Relaxed structures: P-4m2 CdZnTe2(100) [zincblende (110)] on P-3m1 HfS2(0001)

4 cells of CdZnTe2(100) on 10 of HfS2(0001), with [001] along [1-100]; the film is strained by +2.4% and −1.5% in the plane and +0.1% along its normal. The learned potential PET-MAD placed the film on the substrate, for up to three pairs of terminations. DFT then relaxed up to 6 Å on each side of the interface, with the rest of the substrate held and the rest of the film rigid, and the same atoms of each slab alone.

The interface (20 Cd, 40 Hf, 80 S, 40 Te and 20 Zn atoms), relaxed in r2SCAN+rVV10:
200
Lattice="0 6.287 0 -18.1491 0 0 0 0 57.6" pbc="T T F"
S -16.336 1.04 6.856
S -12.706 1.04 6.856
S -9.076 1.04 6.856
S -5.446 1.04 6.856
S -1.817 1.04 6.856
S -14.521 4.183 6.856
S -10.891 4.183 6.856
S -7.261 4.183 6.856
S -3.631 4.183 6.856
S -0.002 4.183 6.856
Hf -16.34 3.13 8.291
Hf -12.71 3.13 8.291
Hf -9.08 3.13 8.291
Hf -5.45 3.13 8.291
Hf -1.82 3.13 8.291
Hf -14.525 6.273 8.291
Hf -10.895 6.273 8.291
Hf -7.265 6.273 8.291
Hf -3.635 6.273 8.291
Hf -0.005 6.273 8.291
S -14.523 2.088 9.726
S -10.893 2.088 9.726
S -7.263 2.088 9.726
S -3.633 2.088 9.726
S -0.003 2.088 9.726
S -16.338 5.232 9.726
S -12.708 5.232 9.726
S -9.078 5.232 9.726
S -5.448 5.232 9.726
S -1.818 5.232 9.726
S -16.334 1.048 12.737
S -12.704 1.048 12.737
S -9.075 1.048 12.737
S -5.445 1.048 12.737
S -1.815 1.048 12.737
S -14.519 4.191 12.737
S -10.889 4.191 12.737
S -7.26 4.191 12.737
S -3.63 4.191 12.737
S 0 4.191 12.737
Hf -14.519 0 14.173
Hf -10.889 0 14.173
Hf -7.26 0 14.173
Hf -3.63 0 14.173
Hf 0 0 14.173
Hf -16.334 3.143 14.173
Hf -12.704 3.143 14.173
Hf -9.075 3.143 14.173
Hf -5.445 3.143 14.173
Hf -1.815 3.143 14.173
S -14.519 2.096 15.609
S -10.889 2.096 15.609
S -7.26 2.096 15.609
S -3.63 2.096 15.609
S 0 2.096 15.609
S -16.334 5.239 15.609
S -12.704 5.239 15.609
S -9.075 5.239 15.609
S -5.445 5.239 15.609
S -1.815 5.239 15.609
S -16.334 1.048 18.622
S -12.704 1.048 18.622
S -9.075 1.048 18.622
S -5.445 1.048 18.622
S -1.815 1.048 18.622
S -14.519 4.191 18.622
S -10.889 4.191 18.622
S -7.26 4.191 18.622
S -3.63 4.191 18.622
S 0 4.191 18.622
Hf -14.519 0 20.058
Hf -10.889 0 20.058
Hf -7.26 0 20.058
Hf -3.63 0 20.058
Hf 0 0 20.058
Hf -16.334 3.143 20.058
Hf -12.704 3.143 20.058
Hf -9.075 3.143 20.058
Hf -5.445 3.143 20.058
Hf -1.815 3.143 20.058
S -14.519 2.096 21.494
S -10.889 2.096 21.494
S -7.26 2.096 21.494
S -3.63 2.096 21.494
S 0 2.096 21.494
S -16.334 5.239 21.494
S -12.704 5.239 21.494
S -9.075 5.239 21.494
S -5.445 5.239 21.494
S -1.815 5.239 21.494
S -16.328 1.094 24.47
S -12.705 1.084 24.482
S -9.083 1.093 24.472
S -5.449 1.11 24.457
S -1.813 1.111 24.457
S -18.145 4.228 24.469
S -14.516 4.229 24.481
S -10.894 4.229 24.482
S -7.267 4.229 24.47
S -3.631 4.228 24.465
Hf -14.521 0.034 25.921
Hf -10.89 0.034 25.923
Hf -7.259 0.042 25.897
Hf -3.631 0.046 25.883
Hf -0.003 0.042 25.895
Hf -16.334 3.184 25.909
Hf -12.706 3.179 25.919
Hf -9.078 3.184 25.911
Hf -5.448 3.194 25.902
Hf -1.815 3.194 25.903
S -16.348 5.285 27.342
S -9.063 5.284 27.345
S -5.439 5.299 27.313
S -1.822 5.299 27.311
S -14.522 2.132 27.355
S -10.889 2.132 27.356
S -7.261 2.137 27.355
S -3.631 2.141 27.357
S -0.001 2.137 27.355
S -12.706 5.275 27.365
Te -5.952 3.944 30.518
Te -1.369 3.942 30.521
Te -14.983 3.962 30.489
Te -10.484 3.965 30.488
Cd -3.661 2.507 31.019
Cd -17.241 2.503 31.069
Cd -12.733 2.512 31.107
Cd -8.229 2.506 31.072
Te -17.271 0.366 32.804
Te -12.733 0.359 32.815
Te -8.194 0.366 32.805
Te -3.658 0.379 32.783
Zn -15.007 5.212 32.778
Zn -10.458 5.213 32.778
Zn -5.918 5.216 32.789
Zn -1.397 5.216 32.791
Cd -17.271 2.111 35.025
Cd -12.731 2.113 35.029
Cd -8.191 2.111 35.025
Cd -3.657 2.104 35.017
Te -15.002 3.789 35.027
Te -10.461 3.79 35.026
Te -5.923 3.79 35.031
Te -1.391 3.789 35.032
Te -17.269 0.388 37.24
Te -12.732 0.388 37.24
Te -8.194 0.388 37.24
Te -3.657 0.388 37.24
Zn -15 5.255 37.24
Zn -10.463 5.255 37.24
Zn -5.926 5.255 37.24
Zn -1.388 5.255 37.24
Cd -17.27 2.118 39.458
Cd -12.733 2.118 39.458
Cd -8.195 2.118 39.458
Cd -3.658 2.118 39.458
Te -15.001 3.793 39.458
Te -10.464 3.793 39.458
Te -5.926 3.793 39.458
Te -1.389 3.793 39.458
Te -17.269 0.388 41.676
Te -12.732 0.388 41.676
Te -8.194 0.388 41.676
Te -3.657 0.388 41.676
Zn -15 5.255 41.676
Zn -10.463 5.255 41.676
Zn -5.926 5.255 41.676
Zn -1.388 5.255 41.676
Cd -17.27 2.118 43.893
Cd -12.733 2.118 43.893
Cd -8.195 2.118 43.893
Cd -3.658 2.118 43.893
Te -15.001 3.793 43.893
Te -10.464 3.793 43.893
Te -5.926 3.793 43.893
Te -1.389 3.793 43.893
Te -17.269 0.388 46.111
Te -12.732 0.388 46.111
Te -8.194 0.388 46.111
Te -3.657 0.388 46.111
Zn -15 5.255 46.111
Zn -10.463 5.255 46.111
Zn -5.926 5.255 46.111
Zn -1.388 5.255 46.111
Te -15.002 3.732 48.272
Te -10.464 3.732 48.272
Te -5.927 3.732 48.272
Te -1.39 3.732 48.272
Cd -17.268 2.037 48.43
Cd -12.731 2.037 48.43
Cd -8.194 2.037 48.43
Cd -3.657 2.037 48.43
Zn -15.003 5.67 50.009
Zn -10.466 5.67 50.009
Zn -5.928 5.67 50.009
Zn -1.391 5.67 50.009
Te -17.27 0.48 50.777
Te -12.733 0.48 50.777
Te -8.196 0.48 50.777
Te -3.659 0.48 50.777

The strained slab of P-4m2 CdZnTe2(100) [zincblende (110)] alone (20 Cd, 40 Te and 20 Zn atoms), relaxed in r2SCAN+rVV10:
80
Lattice="0 6.287 0 -18.1491 0 0 0 0 33.6" pbc="T T F"
Te -15.002 4.015 6.643
Te -10.466 4.017 6.641
Te -5.929 4.015 6.645
Te -1.392 4.016 6.642
Cd -17.274 2.621 7.348
Cd -8.199 2.619 7.35
Cd -12.736 2.618 7.35
Cd -3.661 2.619 7.351
Zn -15.001 5.27 8.937
Zn -10.467 5.271 8.936
Zn -5.928 5.272 8.936
Zn -1.391 5.272 8.937
Te -17.271 0.418 9.01
Te -12.735 0.416 9.013
Te -8.2 0.416 9.013
Te -3.66 0.416 9.012
Cd -17.265 2.151 11.24
Cd -12.729 2.151 11.241
Cd -8.191 2.151 11.241
Cd -3.654 2.151 11.24
Te -14.999 3.829 11.192
Te -10.462 3.828 11.191
Te -5.924 3.829 11.191
Te -1.387 3.829 11.191
Te -17.269 0.402 13.422
Te -12.732 0.402 13.422
Te -8.195 0.402 13.422
Te -3.658 0.402 13.422
Zn -15 5.268 13.422
Zn -10.463 5.268 13.422
Zn -5.926 5.268 13.422
Zn -1.388 5.268 13.422
Cd -17.27 2.131 15.639
Cd -12.733 2.131 15.639
Cd -8.195 2.131 15.639
Cd -3.658 2.131 15.639
Te -15.001 3.806 15.639
Te -10.464 3.806 15.639
Te -5.927 3.806 15.639
Te -1.389 3.806 15.639
Te -17.269 0.402 17.857
Te -12.732 0.402 17.857
Te -8.195 0.402 17.857
Te -3.658 0.402 17.857
Zn -15 5.268 17.857
Zn -10.463 5.268 17.857
Zn -5.926 5.268 17.857
Zn -1.388 5.268 17.857
Cd -17.27 2.131 20.075
Cd -12.733 2.131 20.075
Cd -8.195 2.131 20.075
Cd -3.658 2.131 20.075
Te -15.001 3.806 20.075
Te -10.464 3.806 20.075
Te -5.927 3.806 20.075
Te -1.389 3.806 20.075
Te -17.269 0.402 22.293
Te -12.732 0.402 22.293
Te -8.195 0.402 22.293
Te -3.658 0.402 22.293
Zn -15 5.268 22.293
Zn -10.463 5.268 22.293
Zn -5.926 5.268 22.293
Zn -1.388 5.268 22.293
Te -15.002 3.745 24.453
Te -10.465 3.745 24.453
Te -5.927 3.745 24.453
Te -1.39 3.745 24.453
Cd -17.269 2.05 24.611
Cd -12.731 2.05 24.611
Cd -8.194 2.05 24.611
Cd -3.657 2.05 24.611
Zn -15.003 5.683 26.191
Zn -10.466 5.683 26.191
Zn -5.929 5.683 26.191
Zn -1.391 5.683 26.191
Te -17.271 0.493 26.959
Te -12.733 0.493 26.959
Te -8.196 0.493 26.959
Te -3.659 0.493 26.959

The interface (20 Cd, 40 Hf, 80 S, 40 Te and 20 Zn atoms), relaxed in r2SCAN+rVV10:
200
Lattice="0 6.287 0 -18.1491 0 0 0 0 57.6" pbc="T T F"
S -16.336 1.04 6.795
S -12.706 1.04 6.795
S -9.076 1.04 6.795
S -5.446 1.04 6.795
S -1.817 1.04 6.795
S -14.521 4.183 6.795
S -10.891 4.183 6.795
S -7.261 4.183 6.795
S -3.631 4.183 6.795
S -0.002 4.183 6.795
Hf -16.34 3.13 8.231
Hf -12.71 3.13 8.231
Hf -9.08 3.13 8.231
Hf -5.45 3.13 8.231
Hf -1.82 3.13 8.231
Hf -14.525 6.273 8.231
Hf -10.895 6.273 8.231
Hf -7.265 6.273 8.231
Hf -3.635 6.273 8.231
Hf -0.005 6.273 8.231
S -14.523 2.088 9.665
S -10.893 2.088 9.665
S -7.263 2.088 9.665
S -3.633 2.088 9.665
S -0.003 2.088 9.665
S -16.338 5.232 9.665
S -12.708 5.232 9.665
S -9.078 5.232 9.665
S -5.448 5.232 9.665
S -1.818 5.232 9.665
S -16.334 1.048 12.676
S -12.704 1.048 12.676
S -9.075 1.048 12.676
S -5.445 1.048 12.676
S -1.815 1.048 12.676
S -14.519 4.191 12.676
S -10.889 4.191 12.676
S -7.26 4.191 12.676
S -3.63 4.191 12.676
S 0 4.191 12.676
Hf -14.519 0 14.112
Hf -10.889 0 14.112
Hf -7.26 0 14.112
Hf -3.63 0 14.112
Hf 0 0 14.112
Hf -16.334 3.143 14.112
Hf -12.704 3.143 14.112
Hf -9.075 3.143 14.112
Hf -5.445 3.143 14.112
Hf -1.815 3.143 14.112
S -14.519 2.096 15.548
S -10.889 2.096 15.548
S -7.26 2.096 15.548
S -3.63 2.096 15.548
S 0 2.096 15.548
S -16.334 5.239 15.548
S -12.704 5.239 15.548
S -9.075 5.239 15.548
S -5.445 5.239 15.548
S -1.815 5.239 15.548
S -16.334 1.048 18.561
S -12.704 1.048 18.561
S -9.075 1.048 18.561
S -5.445 1.048 18.561
S -1.815 1.048 18.561
S -14.519 4.191 18.561
S -10.889 4.191 18.561
S -7.26 4.191 18.561
S -3.63 4.191 18.561
S 0 4.191 18.561
Hf -14.519 0 19.997
Hf -10.889 0 19.997
Hf -7.26 0 19.997
Hf -3.63 0 19.997
Hf 0 0 19.997
Hf -16.334 3.143 19.997
Hf -12.704 3.143 19.997
Hf -9.075 3.143 19.997
Hf -5.445 3.143 19.997
Hf -1.815 3.143 19.997
S -14.519 2.096 21.433
S -10.889 2.096 21.433
S -7.26 2.096 21.433
S -3.63 2.096 21.433
S 0 2.096 21.433
S -16.334 5.239 21.433
S -12.704 5.239 21.433
S -9.075 5.239 21.433
S -5.445 5.239 21.433
S -1.815 5.239 21.433
S -16.332 1.063 24.416
S -12.706 1.06 24.417
S -9.078 1.078 24.415
S -5.445 1.093 24.414
S -1.812 1.083 24.414
S -14.519 4.216 24.418
S -10.892 4.218 24.418
S -7.26 4.224 24.42
S -3.63 4.224 24.42
S 0.001 4.219 24.419
Hf -3.63 0.041 25.849
Hf -16.334 3.158 25.849
Hf -12.706 3.156 25.849
Hf -14.52 0.018 25.864
Hf -10.891 0.025 25.859
Hf -7.261 0.039 25.85
Hf 0.001 0.028 25.858
Hf -9.077 3.171 25.851
Hf -5.446 3.181 25.858
Hf -1.814 3.174 25.853
S -18.145 2.121 27.289
S -14.52 2.114 27.281
S -10.893 2.119 27.286
S -7.264 2.13 27.299
S -3.627 2.132 27.301
S -16.339 5.257 27.305
S -12.701 5.255 27.307
S -9.068 5.272 27.292
S -5.444 5.287 27.283
S -1.821 5.277 27.289
Te -14.619 3.716 30.532
Te -10.077 3.694 30.532
Te -5.544 3.666 30.529
Te -1.011 3.686 30.531
Zn -16.897 4.784 31.28
Zn -12.343 4.787 31.279
Zn -7.804 4.77 31.286
Zn -3.283 4.766 31.286
Cd -14.618 2.106 32.828
Cd -10.082 2.101 32.837
Cd -5.543 2.095 32.847
Cd -1.005 2.1 32.84
Te -16.886 0.423 33.023
Te -12.35 0.424 33.024
Te -7.813 0.416 33.023
Te -3.274 0.414 33.022
Te -14.618 3.764 35.142
Te -10.082 3.766 35.144
Te -5.543 3.766 35.146
Te -1.005 3.766 35.145
Zn -16.884 5.193 35.209
Zn -12.351 5.193 35.209
Zn -7.813 5.192 35.211
Zn -3.274 5.192 35.211
Te -16.887 0.39 37.394
Te -12.349 0.39 37.394
Te -7.812 0.39 37.394
Te -3.275 0.39 37.394
Cd -14.618 2.065 37.394
Cd -10.081 2.065 37.394
Cd -5.544 2.065 37.394
Cd -1.006 2.065 37.394
Te -14.617 3.795 39.611
Te -10.08 3.795 39.611
Te -5.543 3.795 39.611
Te -1.006 3.795 39.611
Zn -16.886 5.216 39.611
Zn -12.348 5.216 39.611
Zn -7.811 5.216 39.611
Zn -3.274 5.216 39.611
Te -16.887 0.39 41.829
Te -12.349 0.39 41.829
Te -7.812 0.39 41.829
Te -3.275 0.39 41.829
Cd -14.618 2.065 41.829
Cd -10.081 2.065 41.829
Cd -5.544 2.065 41.829
Cd -1.006 2.065 41.829
Te -14.617 3.795 44.047
Te -10.08 3.795 44.047
Te -5.543 3.795 44.047
Te -1.006 3.795 44.047
Zn -16.886 5.216 44.047
Zn -12.348 5.216 44.047
Zn -7.811 5.216 44.047
Zn -3.274 5.216 44.047
Te -16.887 0.39 46.265
Te -12.349 0.39 46.265
Te -7.812 0.39 46.265
Te -3.275 0.39 46.265
Cd -14.618 2.065 46.265
Cd -10.081 2.065 46.265
Cd -5.544 2.065 46.265
Cd -1.006 2.065 46.265
Te -14.621 3.811 48.473
Te -10.084 3.811 48.473
Te -5.546 3.811 48.473
Te -1.009 3.811 48.473
Zn -16.889 5.245 48.523
Zn -12.351 5.245 48.523
Zn -7.814 5.245 48.523
Zn -3.277 5.245 48.523
Cd -14.621 1.601 50.132
Cd -10.084 1.601 50.132
Cd -5.547 1.601 50.132
Cd -1.009 1.601 50.132
Te -16.89 0.193 50.829
Te -12.353 0.193 50.829
Te -7.816 0.193 50.829
Te -3.278 0.193 50.829

The strained slab of P-4m2 CdZnTe2(100) [zincblende (110)] alone (20 Cd, 40 Te and 20 Zn atoms), relaxed in r2SCAN+rVV10:
80
Lattice="0 6.287 0 -18.1491 0 0 0 0 33.6" pbc="T T F"
Te -14.62 3.681 6.642
Te -10.085 3.684 6.639
Te -5.546 3.681 6.642
Te -1.008 3.681 6.643
Zn -16.891 4.772 7.425
Zn -12.353 4.774 7.423
Zn -7.815 4.773 7.423
Zn -3.278 4.773 7.423
Cd -14.618 2.098 8.967
Cd -10.083 2.098 8.962
Cd -5.544 2.099 8.967
Cd -1.006 2.099 8.967
Te -16.887 0.415 9.17
Te -12.35 0.415 9.172
Te -7.815 0.414 9.169
Te -3.277 0.415 9.17
Te -14.618 3.768 11.279
Te -10.081 3.767 11.277
Te -5.544 3.769 11.279
Te -1.006 3.768 11.279
Zn -16.886 5.191 11.354
Zn -12.348 5.189 11.356
Zn -7.813 5.19 11.355
Zn -3.275 5.191 11.354
Te -16.886 0.397 13.526
Te -12.349 0.397 13.526
Te -7.811 0.397 13.526
Te -3.274 0.397 13.526
Cd -14.618 2.072 13.526
Cd -10.08 2.072 13.526
Cd -5.543 2.072 13.526
Cd -1.006 2.072 13.526
Te -14.617 3.802 15.744
Te -10.08 3.802 15.744
Te -5.542 3.802 15.744
Te -1.005 3.802 15.744
Zn -16.885 5.223 15.744
Zn -12.348 5.223 15.744
Zn -7.811 5.223 15.744
Zn -3.273 5.223 15.744
Te -16.886 0.397 17.962
Te -12.349 0.397 17.962
Te -7.811 0.397 17.962
Te -3.274 0.397 17.962
Cd -14.618 2.072 17.961
Cd -10.08 2.072 17.961
Cd -5.543 2.072 17.961
Cd -1.006 2.072 17.961
Te -14.617 3.802 20.179
Te -10.08 3.802 20.179
Te -5.542 3.802 20.179
Te -1.005 3.802 20.179
Zn -16.885 5.223 20.179
Zn -12.348 5.223 20.179
Zn -7.811 5.223 20.179
Zn -3.273 5.223 20.179
Te -16.886 0.397 22.397
Te -12.349 0.397 22.397
Te -7.811 0.397 22.397
Te -3.274 0.397 22.397
Cd -14.618 2.072 22.397
Cd -10.08 2.072 22.397
Cd -5.543 2.072 22.397
Cd -1.006 2.072 22.397
Te -14.62 3.818 24.606
Te -10.083 3.818 24.606
Te -5.546 3.818 24.606
Te -1.008 3.818 24.606
Zn -16.888 5.252 24.655
Zn -12.351 5.252 24.655
Zn -7.814 5.252 24.655
Zn -3.276 5.252 24.655
Cd -14.621 1.608 26.264
Cd -10.083 1.608 26.264
Cd -5.546 1.608 26.264
Cd -1.009 1.608 26.264
Te -16.89 0.2 26.961
Te -12.352 0.2 26.961
Te -7.815 0.2 26.961
Te -3.278 0.2 26.961
